Relaxed crystal structures

BiBr2F (Immm), relaxed in r2SCAN+rVV10:
{"group": "Immm", "cell": {"a": 4.164, "b": 4.509, "c": 12.553}, "sites": [["Bi", "2a", 0, 0, 0], ["Br", "4j", 0.5, 0, 0.1584], ["F", "2d", 0.5, 0, 0.5]]}
